Relaxed structures from a DFT study of N on O's site in Al2O3 (C2/m)

They can include metastable forms and reference structures, such as a clean host or a free molecule. Learned potentials proposed many of the starting structures, and made any amorphous part.

A periodic cell (Al76NO113, charge -1), relaxed in DD-r2SCAN (33.2% exact exchange):
190
Lattice="1.3586 11.5454 -5.41 -10.3475 5.7727 -5.41 3.1359 7.2159 10.82" pbc="T T T"
Al -8.339 14.434 -9.219
Al -8.336 17.318 -9.221
O -7.974 11.578 -7.55
O -7.951 14.442 -7.528
O -7.944 17.319 -7.525
Al -5.149 12.98 -7.005
Al -5.146 15.874 -7.011
O -4.183 11.559 -6.749
O -4.211 14.432 -6.73
Al -8.182 10.102 -6.411
Al -8.254 12.986 -6.391
Al -2.387 14.431 -6.399
Al -8.253 15.874 -6.397
N -6.438 10.102 -5.751
O -0.583 11.543 -5.768
O -6.434 13.037 -5.786
O -6.43 15.887 -5.778
O -6.431 18.763 -5.779
O -2.555 10.102 -5.05
O -8.448 8.596 -5.046
O -8.447 11.609 -5.047
O -2.547 13 -5.048
O -8.415 14.455 -5.049
O -2.549 15.88 -5.049
Al -6.591 8.714 -4.464
Al -6.59 11.49 -4.466
Al -6.592 5.788 -4.428
Al -0.749 10.104 -4.422
Al -0.741 12.991 -4.422
Al -6.589 14.415 -4.433
Al -6.588 17.312 -4.433
Al -6.593 20.2 -4.426
O -4.751 8.643 -4.062
O 1.075 10.104 -4.095
O -4.75 11.563 -4.063
O 1.07 12.984 -4.082
O -4.758 14.437 -4.096
O -4.762 17.319 -4.098
Al -3.829 7.21 -3.802
Al -3.848 10.103 -3.816
Al -3.826 12.995 -3.803
Al -3.83 15.877 -3.811
O -6.9 4.333 -3.296
O -6.9 7.223 -3.305
O -1.061 8.661 -3.296
O -1.065 11.548 -3.293
O -6.9 12.981 -3.308
O -1.058 14.437 -3.292
O -6.902 15.871 -3.302
O -6.902 18.754 -3.3
O -6.908 21.641 -3.295
O -6.953 10.102 -3.243
O -3.433 4.329 -2.115
O -3.427 7.21 -2.107
O -3.436 10.104 -2.113
O -3.428 12.998 -2.106
O -3.437 15.877 -2.115
O -3.441 18.761 -2.116
Al -0.636 5.769 -1.593
Al -6.508 7.22 -1.616
Al -0.668 8.666 -1.6
Al -6.507 10.101 -1.584
Al -0.667 11.55 -1.6
Al -6.511 12.981 -1.618
Al -0.662 14.435 -1.598
Al -6.509 15.868 -1.608
Al -0.657 17.322 -1.599
Al -6.513 18.754 -1.605
Al -6.517 21.639 -1.6
O 0.292 4.328 -1.311
O -5.575 5.776 -1.316
O 0.26 7.232 -1.313
O -5.574 8.657 -1.297
O 0.263 10.109 -1.313
O -5.575 11.547 -1.298
O 0.265 12.99 -1.308
O -5.578 14.426 -1.321
O 0.268 15.877 -1.31
O -5.578 17.313 -1.322
O -5.582 20.197 -1.319
Al -3.747 5.771 -0.986
Al -3.753 8.661 -0.99
Al -3.754 11.548 -0.988
Al 2.095 12.988 -0.988
Al -3.754 14.435 -0.982
Al -3.752 17.318 -0.986
Al -3.756 20.202 -0.983
O -1.929 2.892 -0.361
O -1.93 5.772 -0.359
O -1.943 8.666 -0.356
O -7.795 10.1 -0.352
O -1.941 11.548 -0.356
O -7.793 12.984 -0.372
O -1.938 14.435 -0.356
O -1.939 17.32 -0.366
O -3.91 7.215 0.366
O -3.915 10.105 0.368
O 1.937 11.55 0.362
O -3.914 12.991 0.369
O 1.939 14.427 0.365
O -3.915 15.876 0.359
O -3.916 18.761 0.359
O -3.919 21.643 0.365
Al -2.09 4.332 0.986
Al -2.1 7.219 0.991
Al -2.102 10.106 0.992
Al -7.954 11.54 0.985
Al -2.101 12.994 0.994
Al -2.095 15.881 1
Al -2.096 18.759 0.999
O -0.274 4.331 1.327
O -0.287 7.225 1.328
O -6.126 8.658 1.318
O -0.277 10.105 1.319
O -6.13 11.54 1.316
O -0.273 12.989 1.318
O -6.131 14.422 1.292
O -0.265 15.872 1.311
O -6.127 17.317 1.293
O -0.263 18.764 1.308
O -6.135 20.212 1.295
Al 0.655 2.881 1.601
Al 0.656 5.78 1.6
Al -5.193 7.216 1.599
Al 0.658 8.661 1.597
Al -5.196 10.101 1.604
Al 0.658 11.546 1.6
Al -5.2 12.985 1.601
Al 0.662 14.43 1.604
Al -5.207 15.868 1.588
Al 0.658 17.318 1.604
Al -5.208 18.767 1.587
O -2.416 5.775 2.118
O -2.42 8.664 2.12
O -2.413 11.548 2.12
O -2.409 14.433 2.119
O -2.385 17.32 2.111
O -2.407 20.208 2.115
O 1.036 2.883 3.302
O 1.037 5.776 3.301
O 1.052 8.661 3.294
O -4.805 10.099 3.299
O 1.057 11.544 3.294
O -4.815 12.976 3.295
O 1.078 14.423 3.293
O -4.838 15.841 3.271
O 1.082 17.318 3.29
O 1.081 20.21 3.292
Al -2.019 8.664 3.814
Al -2.017 11.553 3.815
Al -2.016 14.445 3.819
Al -2.022 17.32 3.841
O -1.088 7.222 4.098
O -1.085 10.106 4.096
O -6.948 11.536 4.096
O -1.079 12.992 4.092
O -6.952 14.413 4.096
O -1.047 15.864 4.072
Al 0.737 4.329 4.42
Al 0.739 7.215 4.421
Al 0.742 10.102 4.421
Al -5.119 11.545 4.428
Al 0.742 12.989 4.423
Al -5.12 14.433 4.43
Al 0.745 15.875 4.417
Al 0.745 18.762 4.418
O -3.299 8.659 5.049
O 2.557 10.099 5.041
O -3.298 11.534 5.048
O 2.557 12.981 5.046
O -3.3 14.384 5.037
O 2.553 15.871 5.049
O 0.579 5.771 5.774
O 0.584 8.66 5.771
O 0.584 11.54 5.773
O -5.281 12.966 5.774
O 0.588 14.42 5.774
Al 2.397 8.655 6.393
Al -3.457 10.105 6.4
Al 2.399 11.543 6.398
Al 2.392 14.431 6.399
O -1.626 10.099 6.724
O -1.623 12.983 6.725
Al -0.694 8.659 7.013
Al -0.697 11.542 7.012
O 2.082 7.21 7.518
O 2.095 10.1 7.525
O 2.092 12.986 7.529
Al 2.468 7.207 9.216
Al 2.5 10.103 9.224

A periodic cell (Al76NO113, charge +1), relaxed in r2SCAN:
190
Lattice="1.3651 11.64 -5.4524 -10.4439 5.82 -5.4524 3.1743 7.275 10.9047" pbc="T T T"
Al -8.392 14.548 -9.287
Al -8.418 17.465 -9.286
O -8.019 11.641 -7.578
O -8 14.553 -7.578
O -7.994 17.472 -7.585
Al -5.206 13.113 -7.059
Al -5.207 16.01 -7.061
O -4.268 11.662 -6.754
O -4.264 14.56 -6.774
Al -8.37 10.198 -6.458
Al -8.329 13.102 -6.443
Al -2.427 14.557 -6.449
Al -8.318 16.011 -6.446
O -6.565 10.204 -5.808
O -0.582 11.645 -5.822
O -6.5 13.094 -5.813
O -6.494 16.008 -5.812
O -6.492 18.922 -5.82
O -8.542 8.733 -5.078
O -2.505 10.217 -5.067
O -8.503 11.643 -5.068
O -2.582 13.097 -5.082
O -8.485 14.551 -5.082
O -2.59 16.011 -5.089
O -4.669 8.729 -4.682
Al -6.663 5.809 -4.46
Al -6.777 8.731 -4.518
Al -6.668 11.652 -4.455
Al -0.76 13.098 -4.451
Al -6.652 17.461 -4.45
Al -6.649 20.368 -4.454
Al -0.711 10.195 -4.439
Al -6.658 14.556 -4.448
O -4.809 11.65 -4.153
O 1.109 10.181 -4.121
O 1.074 13.09 -4.124
O -4.817 14.561 -4.124
O -4.81 17.465 -4.124
Al -3.813 7.211 -3.9
Al -3.816 10.249 -3.897
Al -3.878 13.114 -3.839
Al -3.874 16.011 -3.828
O -6.964 4.369 -3.32
O -6.874 7.316 -3.343
O -1.042 8.727 -3.321
O -6.874 10.146 -3.34
O -1.058 11.642 -3.31
O -6.964 13.091 -3.314
O -1.074 14.552 -3.312
O -6.969 16.008 -3.313
O -6.968 18.918 -3.316
O -6.969 21.82 -3.315
O -3.529 7.314 -2.191
O -3.527 10.15 -2.189
O -3.479 4.376 -2.14
O -3.476 13.09 -2.131
O -3.461 15.998 -2.12
O -3.457 18.906 -2.128
Al -0.683 2.909 -1.614
Al -0.668 5.826 -1.61
Al -6.563 7.283 -1.61
Al -0.649 8.735 -1.612
Al -6.561 10.187 -1.607
Al -0.652 11.644 -1.605
Al -6.57 13.099 -1.605
Al -0.671 14.549 -1.603
Al -6.563 16.003 -1.607
Al -0.672 17.456 -1.611
Al -6.545 18.905 -1.613
Al -6.533 21.816 -1.616
O 0.253 4.365 -1.318
O -5.635 5.825 -1.331
O 0.278 7.276 -1.319
O -5.624 8.734 -1.338
O 0.287 10.19 -1.323
O -5.629 11.644 -1.326
O 0.279 13.101 -1.318
O -5.625 14.549 -1.316
O 0.269 16.003 -1.315
O -5.613 17.45 -1.319
O -5.606 20.359 -1.322
Al -3.802 5.826 -1.007
Al -3.794 8.733 -0.999
Al -3.793 11.638 -1.003
Al 2.119 13.099 -0.991
Al -3.787 14.546 -0.984
Al -3.778 17.454 -0.985
Al -3.769 20.363 -0.996
O -1.968 2.918 -0.361
O -1.977 5.841 -0.383
O -1.965 8.734 -0.389
O -7.859 10.182 -0.368
O -1.965 11.627 -0.381
O -7.863 13.088 -0.362
O -1.954 14.543 -0.34
O -1.949 17.45 -0.34
O -3.954 7.281 0.342
O -3.949 10.188 0.342
O 1.963 11.643 0.365
O -3.939 13.1 0.38
O 1.958 14.55 0.37
O -3.937 15.997 0.391
O -3.928 18.896 0.383
O -3.936 21.82 0.364
Al -2.138 4.369 1
Al -2.124 7.278 0.989
Al -2.114 10.185 0.986
Al -8.02 11.635 0.996
Al -2.11 13.096 1.011
Al -2.111 16 1.014
Al -2.102 18.906 1.012
O -0.303 4.379 1.327
O -0.289 7.282 1.322
O -6.17 8.729 1.321
O -0.276 10.183 1.318
O -6.178 11.633 1.321
O -0.271 13.087 1.327
O -6.185 14.543 1.329
O -6.175 17.456 1.328
O -0.267 18.91 1.332
O -6.153 20.367 1.326
O -0.277 15.998 1.359
Al 0.611 2.917 1.624
Al 0.641 5.828 1.617
Al -5.231 7.275 1.615
Al 0.662 8.729 1.611
Al -5.232 10.183 1.608
Al 0.669 11.632 1.609
Al -5.246 13.088 1.61
Al 0.664 14.542 1.617
Al -5.248 15.997 1.62
Al 0.666 17.454 1.618
Al -5.23 18.906 1.616
O -2.447 5.826 2.131
O -2.442 8.732 2.121
O -2.431 11.637 2.129
O -2.429 20.365 2.138
O -2.386 14.569 2.187
O -2.384 17.432 2.188
O 1.069 2.914 3.316
O 1.072 5.812 3.318
O 1.07 8.721 3.317
O -4.828 10.181 3.316
O 1.07 11.633 3.316
O -4.843 13.09 3.318
O 1.012 14.567 3.34
O -4.86 16.004 3.332
O 1.011 17.435 3.342
O 1.067 20.373 3.32
Al -2.03 8.718 3.831
Al -2.026 11.615 3.837
Al -2.065 14.497 3.903
Al -2.068 17.507 3.905
O -1.091 7.266 4.123
O -1.086 10.168 4.124
O -6.983 11.64 4.129
O -1.09 13.066 4.146
O -7.012 14.55 4.126
Al -5.193 14.534 4.441
Al 0.748 4.364 4.461
Al 0.75 7.27 4.455
Al 0.757 10.174 4.452
Al -5.148 11.632 4.454
Al 0.767 13.076 4.454
Al 0.83 16.001 4.509
Al 0.76 18.926 4.457
N -1.16 16.003 4.643
O -3.314 8.723 5.09
O 2.585 10.178 5.088
O -3.321 11.639 5.084
O 2.604 13.082 5.078
O -3.389 14.532 5.094
O 2.622 16 5.088
O 0.59 5.811 5.821
O 0.593 8.724 5.815
O 0.599 11.635 5.816
O -5.32 13.095 5.829
O 0.672 14.511 5.835
Al -3.477 10.177 6.448
Al 2.43 11.631 6.447
Al 2.419 8.723 6.45
Al 2.47 14.535 6.461
O -1.632 13.086 6.746
O -1.639 10.176 6.774
Al -0.696 8.725 7.063
Al -0.698 11.622 7.056
O 2.097 7.264 7.586
O 2.102 10.18 7.583
O 2.122 13.089 7.587
Al 2.511 7.268 9.29

A periodic cell (Al76NO113, net moment 1 μB), relaxed in r2SCAN:
190
Lattice="1.3651 11.64 -5.4524 -10.4439 5.82 -5.4524 3.1743 7.275 10.9047" pbc="T T T"
Al -8.412 14.549 -9.291
Al -8.417 17.461 -9.289
O -8.014 11.64 -7.582
O -8.013 14.551 -7.583
O -8.013 17.463 -7.582
Al -5.207 13.114 -7.067
Al -5.206 16.013 -7.065
O -4.269 11.666 -6.781
O -4.265 14.563 -6.777
Al -8.338 10.186 -6.445
Al -8.33 13.097 -6.446
Al -2.424 14.554 -6.449
Al -8.328 16.007 -6.447
O -6.52 10.203 -5.808
O -0.586 11.649 -5.812
O -6.5 13.101 -5.818
O -6.498 16.008 -5.817
O -6.497 18.918 -5.818
O -8.494 8.731 -5.083
O -2.558 10.202 -5.076
O -8.495 11.647 -5.082
O -2.582 13.1 -5.086
O -8.488 14.553 -5.085
O -2.583 16.007 -5.088
Al -6.66 5.82 -4.455
Al -6.666 8.73 -4.463
Al -6.661 11.642 -4.454
Al -0.75 13.097 -4.455
Al -6.657 14.551 -4.454
Al -6.655 17.46 -4.454
Al -6.654 20.369 -4.454
Al -0.744 10.191 -4.447
O -4.8 8.73 -4.199
O 1.093 10.185 -4.124
O -4.816 11.64 -4.134
O 1.091 13.098 -4.125
O -4.815 14.55 -4.13
O -4.813 17.459 -4.13
Al -3.869 7.27 -3.856
Al -3.87 10.19 -3.856
Al -3.878 13.095 -3.843
Al -3.876 16.004 -3.841
O -6.973 4.367 -3.32
O -6.964 7.281 -3.32
O -1.059 8.729 -3.317
O -6.964 10.181 -3.32
O -1.059 11.645 -3.314
O -6.972 13.095 -3.319
O -1.065 14.552 -3.317
O -6.97 16.005 -3.319
O -6.966 18.913 -3.32
O -6.964 21.824 -3.32
O -3.474 4.369 -2.135
O -3.482 7.28 -2.144
O -3.482 10.181 -2.145
O -3.474 13.093 -2.136
O -3.473 16.003 -2.133
O -3.471 18.912 -2.135
Al -0.663 5.82 -1.608
Al -6.57 7.279 -1.612
Al -0.661 8.731 -1.611
Al -6.57 10.186 -1.612
Al -0.66 11.641 -1.608
Al -6.57 13.095 -1.611
Al -0.665 14.549 -1.61
Al -6.568 16.004 -1.611
Al -0.666 17.456 -1.611
Al -6.569 18.912 -1.612
Al -6.561 21.823 -1.614
O 0.271 4.363 -1.319
O -5.632 5.825 -1.325
O 0.274 7.275 -1.321
O -5.629 8.732 -1.333
O 0.276 10.186 -1.32
O -5.632 11.64 -1.326
O 0.275 13.097 -1.318
O -5.63 14.548 -1.325
O 0.27 16.004 -1.309
O -5.629 17.458 -1.325
O -5.629 20.366 -1.326
Al -3.79 5.823 -1.002
Al -3.79 8.731 -1.003
Al -3.791 11.638 -1.003
Al 2.115 13.096 -0.993
Al -3.789 14.547 -0.998
Al -3.789 17.458 -0.998
Al -3.79 20.367 -0.999
O -1.958 2.915 -0.364
O -1.959 5.824 -0.367
O -1.959 8.73 -0.369
O -7.862 10.184 -0.365
O -1.958 11.637 -0.369
O -7.862 13.092 -0.364
O -1.957 14.549 -0.364
O -1.957 17.456 -0.364
O -3.949 7.275 0.36
O -3.949 10.182 0.358
O 1.956 11.642 0.368
O -3.949 13.09 0.36
O 1.955 14.552 0.37
O -3.949 16.003 0.365
O -3.948 18.916 0.361
O -3.949 21.824 0.363
Al -2.119 4.365 0.997
Al -2.118 7.274 0.995
Al -2.118 10.181 0.993
Al -8.019 11.639 0.998
Al -2.118 13.088 0.992
Al -2.125 16.004 1.002
Al -2.116 18.919 0.992
O -0.278 4.368 1.328
O -0.279 7.278 1.326
O -6.176 8.728 1.319
O -0.277 10.185 1.325
O -6.176 11.638 1.322
O -0.276 13.094 1.329
O -6.176 14.548 1.325
O -6.174 17.457 1.327
O -0.275 18.914 1.328
O -6.173 20.368 1.327
O -0.284 16.004 1.366
Al 0.659 2.913 1.617
Al 0.658 5.823 1.616
Al -5.24 7.273 1.61
Al 0.663 8.731 1.614
Al -5.239 10.183 1.609
Al 0.663 11.639 1.616
Al -5.238 13.093 1.611
Al 0.667 14.545 1.623
Al -5.239 16.002 1.616
Al 0.667 17.462 1.622
Al -5.236 18.912 1.613
O -2.432 5.819 2.133
O -2.436 8.727 2.13
O -2.437 11.632 2.129
O -2.448 14.537 2.123
O -2.447 17.471 2.124
O -2.436 20.376 2.13
O 1.063 2.912 3.324
O 1.063 5.818 3.323
O 1.067 8.726 3.321
O -4.84 10.182 3.318
O 1.069 11.634 3.322
O -4.839 13.093 3.32
O 1.101 14.537 3.32
O -4.842 16.004 3.326
O 1.101 17.471 3.32
O 1.069 20.375 3.321
Al -2.031 8.721 3.837
Al -2.032 11.619 3.837
Al -2.068 14.506 3.837
Al -2.068 17.503 3.837
O -1.092 7.27 4.129
O -1.09 10.171 4.127
O -6.995 11.641 4.128
O -1.095 13.068 4.123
O -6.999 14.549 4.129
N -1.08 16.004 4.156
Al 0.749 4.365 4.461
Al 0.75 7.273 4.459
Al 0.752 10.181 4.458
Al -5.156 11.638 4.456
Al 0.75 13.091 4.458
Al -5.165 14.546 4.458
Al 0.797 16.004 4.463
Al 0.75 18.917 4.457
O -3.322 8.727 5.085
O 2.584 10.18 5.089
O -3.325 11.633 5.085
O 2.59 13.084 5.093
O -3.345 14.532 5.096
O 2.598 16.004 5.094
O 0.59 5.816 5.822
O 0.592 8.727 5.819
O 0.593 11.634 5.819
O -5.32 13.09 5.82
O 0.616 14.531 5.829
Al -3.482 10.187 6.447
Al 2.427 11.638 6.45
Al 2.426 8.728 6.45
Al 2.432 14.542 6.458
O -1.641 10.184 6.776
O -1.641 13.094 6.771
Al -0.702 8.73 7.066
Al -0.702 11.639 7.062
O 2.112 7.275 7.584
O 2.111 10.183 7.585
O 2.116 13.089 7.591
Al 2.507 7.274 9.293
Al 2.507 10.184 9.293

A periodic cell (Al76NO113, charge -1), relaxed in r2SCAN:
190
Lattice="1.3651 11.64 -5.4524 -10.4439 5.82 -5.4524 3.1743 7.275 10.9047" pbc="T T T"
Al -8.424 14.553 -9.292
Al -8.421 17.46 -9.294
O -8.05 11.672 -7.609
O -8.029 14.56 -7.587
O -8.022 17.461 -7.585
Al -5.199 13.087 -7.059
Al -5.197 16.005 -7.066
O -4.228 11.653 -6.8
O -4.254 14.551 -6.782
Al -8.258 10.184 -6.462
Al -2.415 14.549 -6.451
Al -8.333 13.093 -6.443
Al -8.332 16.004 -6.449
N -6.503 10.185 -5.795
O -0.595 11.637 -5.815
O -6.497 13.143 -5.832
O -6.493 16.017 -5.824
O -6.493 18.916 -5.825
O -8.526 8.666 -5.085
O -2.582 10.184 -5.09
O -8.525 11.704 -5.086
O -2.574 13.106 -5.087
O -8.493 14.573 -5.088
O -2.576 16.01 -5.088
Al -6.654 5.836 -4.461
Al -6.653 8.787 -4.499
Al -0.76 10.187 -4.455
Al -6.652 11.583 -4.5
Al -0.752 13.098 -4.455
Al -6.651 14.532 -4.466
Al -6.65 17.453 -4.466
Al -6.655 20.366 -4.459
O -4.797 8.715 -4.095
O 1.08 10.187 -4.128
O -4.795 11.656 -4.096
O 1.075 13.09 -4.115
O -4.804 14.555 -4.129
O -4.809 17.46 -4.131
Al -3.868 7.269 -3.833
Al -3.885 10.185 -3.845
Al -3.865 13.101 -3.833
Al -3.869 16.007 -3.841
O -6.963 4.368 -3.321
O -6.962 7.283 -3.331
O -1.073 8.732 -3.321
O -7.017 10.185 -3.267
O -1.077 11.642 -3.318
O -6.962 13.087 -3.334
O -1.07 14.555 -3.317
O -6.965 16.001 -3.327
O -6.966 18.908 -3.326
O -6.972 21.818 -3.319
O -3.466 4.365 -2.133
O -3.46 7.269 -2.124
O -3.468 10.187 -2.13
O -3.461 13.104 -2.123
O -3.47 16.007 -2.132
O -3.474 18.915 -2.133
Al -0.642 5.816 -1.605
Al -6.565 7.28 -1.629
Al -0.674 8.737 -1.613
Al -6.564 10.184 -1.596
Al -0.673 11.645 -1.612
Al -6.568 13.087 -1.631
Al -0.668 14.553 -1.61
Al -6.567 15.998 -1.62
Al -0.663 17.464 -1.611
Al -6.57 18.908 -1.617
Al -6.574 21.817 -1.612
O 0.294 4.364 -1.321
O -5.625 5.823 -1.326
O 0.262 7.291 -1.323
O -5.624 8.728 -1.307
O 0.264 10.192 -1.322
O -5.625 11.641 -1.308
O 0.266 13.096 -1.318
O -5.628 14.545 -1.331
O 0.27 16.007 -1.32
O -5.628 17.455 -1.332
O -5.633 20.363 -1.329
Al -3.781 5.819 -0.995
Al -3.787 8.731 -0.999
Al -3.788 11.642 -0.998
Al 2.113 13.095 -0.997
Al -3.788 14.553 -0.992
Al -3.786 17.46 -0.995
Al -3.79 20.368 -0.993
O -1.947 2.916 -0.364
O -1.948 5.82 -0.363
O -1.961 8.737 -0.359
O -7.865 10.183 -0.355
O -1.959 11.643 -0.359
O -7.862 13.09 -0.375
O -1.957 14.554 -0.359
O -1.957 17.462 -0.369
O -3.943 7.275 0.37
O -3.948 10.188 0.372
O 1.956 11.644 0.365
O -3.947 13.098 0.372
O 1.957 14.546 0.368
O -3.948 16.006 0.363
O -3.949 18.915 0.362
O -3.953 21.821 0.369
Al -2.107 4.367 0.996
Al -2.117 7.278 1
Al -2.119 10.189 1.001
Al -8.023 11.634 0.994
Al -2.118 13.1 1.004
Al -2.113 16.011 1.01
Al -2.113 18.912 1.009
O -0.275 4.367 1.336
O -0.288 7.285 1.338
O -6.179 8.729 1.328
O -0.278 10.188 1.328
O -6.183 11.635 1.325
O -0.274 13.095 1.328
O -6.184 14.54 1.303
O -0.266 16.002 1.321
O -6.179 17.459 1.304
O -0.265 18.918 1.318
O -6.188 20.378 1.305
Al 0.661 2.904 1.613
Al 0.662 5.828 1.612
Al -5.239 7.275 1.611
Al 0.664 8.732 1.609
Al -5.242 10.184 1.616
Al 0.664 11.64 1.612
Al -5.246 13.091 1.614
Al 0.667 14.548 1.616
Al -5.252 15.998 1.6
Al 0.663 17.46 1.616
Al -5.253 18.92 1.6
O -2.434 5.822 2.135
O -2.439 8.735 2.138
O -2.432 11.643 2.138
O -2.427 14.551 2.136
O -2.404 17.462 2.13
O -2.425 20.374 2.133
O 1.048 2.907 3.326
O 1.049 5.823 3.325
O 1.064 8.732 3.318
O -4.844 10.182 3.324
O 1.069 11.638 3.319
O -4.855 13.083 3.32
O 1.089 14.542 3.318
O -4.876 15.971 3.296
O 1.093 17.46 3.315
O 1.092 20.376 3.316
Al -2.031 8.735 3.844
Al -2.029 11.647 3.846
Al -2.027 14.563 3.849
Al -2.039 17.462 3.875
O -1.093 7.281 4.131
O -1.09 10.189 4.129
O -7.005 11.631 4.129
O -1.084 13.098 4.125
O -7.008 14.532 4.128
O -1.054 15.995 4.106
Al 0.748 4.365 4.453
Al 0.75 7.274 4.454
Al 0.753 10.185 4.454
Al -5.16 11.64 4.461
Al 0.753 13.096 4.456
Al -5.16 14.551 4.464
Al 0.755 16.005 4.45
Al 0.755 18.916 4.451
O -3.323 8.73 5.088
O 2.584 10.181 5.08
O -3.322 11.628 5.087
O 2.584 13.087 5.085
O -3.325 14.502 5.076
O 2.58 16.001 5.088
O 0.59 5.819 5.819
O 0.595 8.731 5.816
O 0.596 11.634 5.819
O -5.321 13.073 5.82
O 0.599 14.538 5.82
Al 2.425 8.726 6.444
Al -3.481 10.188 6.452
Al 2.426 11.638 6.45
Al 2.42 14.55 6.451
O -1.634 10.183 6.776
O -1.631 13.09 6.777
Al -0.695 8.73 7.068
Al -0.698 11.637 7.066
O 2.108 7.269 7.578
O 2.121 10.182 7.585
O 2.119 13.092 7.589
Al 2.5 7.266 9.289
Al 2.533 10.187 9.296
